Relaxed structures: GaTe

In GaTe, one Te atom in 27 was replaced by S or Br. All runs used one cell of 54 atoms, in which the atoms and the lattice relaxed.

GaTe (Fm-3m), relaxed in N12 (VASP):
{"group": "Fm-3m", "cell": {"a": 5.795}, "sites": [["Ga", "4a", 0, 0, 0], ["Te", "4b", 0, 0, 0.5]]}

S substituting for Te in GaTe (Fm-3m), 1 in 27, relaxed in r2SCAN (our DFT code):
{"group": "R3m", "cell": {"a": 12.403, "c": 30.585}, "sites": [["Ga", "3a", 0, 0, 0.3347], ["Ga", "3a", 0, 0, 0.6686], ["Ga", "3a", 0, 0, 0.9942], ["Ga", "9b", 0.0975, 0.1951, 0.55], ["Ga", "9b", 0.1101, 0.5551, 0.5563], ["Ga", "9b", 0.1108, 0.5554, 0.8904], ["Ga", "9b", 0.2157, 0.4314, 0.1079], ["Ga", "9b", 0.2207, 0.1104, 0.1119], ["Ga", "9b", 0.2219, 0.4438, 0.4459], ["Ga", "18c", 0.0024, 0.3335, 0.6669], ["S", "3a", 0, 0, 0.5091], ["Te", "3a", 0, 0, 0.1692], ["Te", "3a", 0, 0, 0.8341], ["Te", "9b", 0.1092, 0.2184, 0.0561], ["Te", "9b", 0.11, 0.2201, 0.3915], ["Te", "9b", 0.1105, 0.221, 0.724], ["Te", "9b", 0.2195, 0.1098, 0.6118], ["Te", "9b", 0.2214, 0.1107, 0.279], ["Te", "9b", 0.2221, 0.111, 0.9459], ["Te", "18c", 0.0001, 0.3272, 0.5018]]}

S substituting for Te in GaTe (Fm-3m), 1 in 27, relaxed in PBEsol (our DFT code):
{"group": "R3m", "cell": {"a": 12.288, "c": 30.089}, "sites": [["Ga", "3a", 0, 0, 0.0001], ["Ga", "3a", 0, 0, 0.3336], ["Ga", "3a", 0, 0, 0.6625], ["Ga", "9b", 0.099, 0.198, 0.2159], ["Ga", "9b", 0.111, 0.5555, 0.5557], ["Ga", "9b", 0.111, 0.2219, 0.5557], ["Ga", "9b", 0.2214, 0.1107, 0.7774], ["Ga", "9b", 0.2214, 0.4429, 0.7769], ["Ga", "9b", 0.2221, 0.4443, 0.1113], ["Ga", "18c", 0.0016, 0.3339, 0.3328], ["S", "3a", 0, 0, 0.1702], ["Te", "3a", 0, 0, 0.5], ["Te", "3a", 0, 0, 0.8339], ["Te", "9b", 0.1102, 0.2204, 0.7218], ["Te", "9b", 0.1107, 0.2214, 0.3891], ["Te", "9b", 0.1108, 0.2217, 0.056], ["Te", "9b", 0.2202, 0.1101, 0.2771], ["Te", "9b", 0.2217, 0.4435, 0.2774], ["Te", "9b", 0.2219, 0.1109, 0.9444], ["Te", "18c", 0.0006, 0.3311, 0.1672]]}

S substituting for Te in GaTe (Fm-3m), 1 in 27, relaxed in N12 (VASP):
{"group": "R3m", "cell": {"a": 12.206, "c": 30.436}, "sites": [["Ga", "3a", 0, 0, 0.335], ["Ga", "3a", 0, 0, 0.6688], ["Ga", "3a", 0, 0, 0.9916], ["Ga", "9b", 0.0965, 0.193, 0.5492], ["Ga", "9b", 0.1093, 0.5546, 0.5564], ["Ga", "9b", 0.111, 0.5555, 0.891], ["Ga", "9b", 0.2147, 0.4295, 0.1074], ["Ga", "9b", 0.2202, 0.1101, 0.1121], ["Ga", "9b", 0.2222, 0.1111, 0.7797], ["Ga", "18c", 0.0005, 0.3359, 0.3338], ["S", "3a", 0, 0, 0.5073], ["Te", "3a", 0, 0, 0.1696], ["Te", "3a", 0, 0, 0.8347], ["Te", "9b", 0.1076, 0.2152, 0.0553], ["Te", "9b", 0.1103, 0.2206, 0.7247], ["Te", "9b", 0.1106, 0.2212, 0.3918], ["Te", "9b", 0.2183, 0.1092, 0.6117], ["Te", "9b", 0.2211, 0.4422, 0.6118], ["Te", "9b", 0.2212, 0.1106, 0.2796], ["Te", "18c", 0.006, 0.3391, 0.1687]]}

S substituting for Te in GaTe (Fm-3m), 1 in 27, relaxed in HSE06 (our DFT code):
{"group": "R3m", "cell": {"a": 12.363, "c": 30.668}, "sites": [["Ga", "3a", 0, 0, 0.3347], ["Ga", "3a", 0, 0, 0.6686], ["Ga", "3a", 0, 0, 0.9935], ["Ga", "9b", 0.0974, 0.1947, 0.5498], ["Ga", "9b", 0.1102, 0.5551, 0.5565], ["Ga", "9b", 0.111, 0.5555, 0.8905], ["Ga", "9b", 0.2154, 0.4307, 0.1079], ["Ga", "9b", 0.2202, 0.1101, 0.1118], ["Ga", "9b", 0.222, 0.444, 0.4461], ["Ga", "18c", 0.0023, 0.3337, 0.6671], ["S", "3a", 0, 0, 0.5088], ["Te", "3a", 0, 0, 0.17], ["Te", "3a", 0, 0, 0.8339], ["Te", "9b", 0.1093, 0.2185, 0.724], ["Te", "9b", 0.1094, 0.2188, 0.0559], ["Te", "9b", 0.1098, 0.2196, 0.392], ["Te", "9b", 0.2175, 0.1087, 0.6111], ["Te", "9b", 0.2204, 0.1102, 0.279], ["Te", "9b", 0.2215, 0.443, 0.6121], ["Te", "18c", 0.0005, 0.3253, 0.5021]]}

Br substituting for Te in GaTe (Fm-3m), 1 in 27, relaxed in r2SCAN (our DFT code):
{"group": "Fm-3m", "cell": {"a": 17.632}, "sites": [["Br", "4b", 0, 0, 0.5], ["Ga", "4a", 0, 0, 0], ["Ga", "24e", 0, 0, 0.3259], ["Ga", "32f", 0.1665, 0.1665, 0.3335], ["Ga", "48h", 0, 0.1669, 0.1669], ["Te", "24e", 0, 0, 0.1661], ["Te", "32f", 0.1674, 0.1674, 0.1674], ["Te", "48i", 0, 0.1645, 0.3355]]}

Br substituting for Te in GaTe (Fm-3m), 1 in 27, relaxed in PBEsol (our DFT code):
{"group": "Fm-3m", "cell": {"a": 17.439}, "sites": [["Br", "4b", 0, 0, 0.5], ["Ga", "4a", 0, 0, 0], ["Ga", "24e", 0, 0, 0.3278], ["Ga", "32f", 0.1665, 0.1665, 0.3335], ["Ga", "48h", 0, 0.1669, 0.1669], ["Te", "24e", 0, 0, 0.1657], ["Te", "32f", 0.1669, 0.1669, 0.1669], ["Te", "48i", 0, 0.1654, 0.3346]]}

Br substituting for Te in GaTe (Fm-3m), 1 in 27, relaxed in N12 (VASP):
{"group": "Fm-3m", "cell": {"a": 17.42}, "sites": [["Br", "4b", 0, 0, 0.5], ["Ga", "4a", 0, 0, 0], ["Ga", "24e", 0, 0, 0.3259], ["Ga", "32f", 0.1665, 0.1665, 0.3335], ["Ga", "48h", 0, 0.167, 0.167], ["Te", "24e", 0, 0, 0.1654], ["Te", "32f", 0.1672, 0.1672, 0.1672], ["Te", "48i", 0, 0.165, 0.335]]}

Br substituting for Te in GaTe (Fm-3m), 1 in 27, relaxed in HSE06 (our DFT code):
{"group": "Fm-3m", "cell": {"a": 17.615}, "sites": [["Br", "4b", 0, 0, 0.5], ["Ga", "4a", 0, 0, 0], ["Ga", "24e", 0, 0, 0.326], ["Ga", "32f", 0.1666, 0.1666, 0.3334], ["Ga", "48h", 0, 0.1669, 0.1669], ["Te", "24e", 0, 0, 0.1674], ["Te", "32f", 0.1678, 0.1678, 0.1678], ["Te", "48i", 0, 0.1632, 0.3368]]}
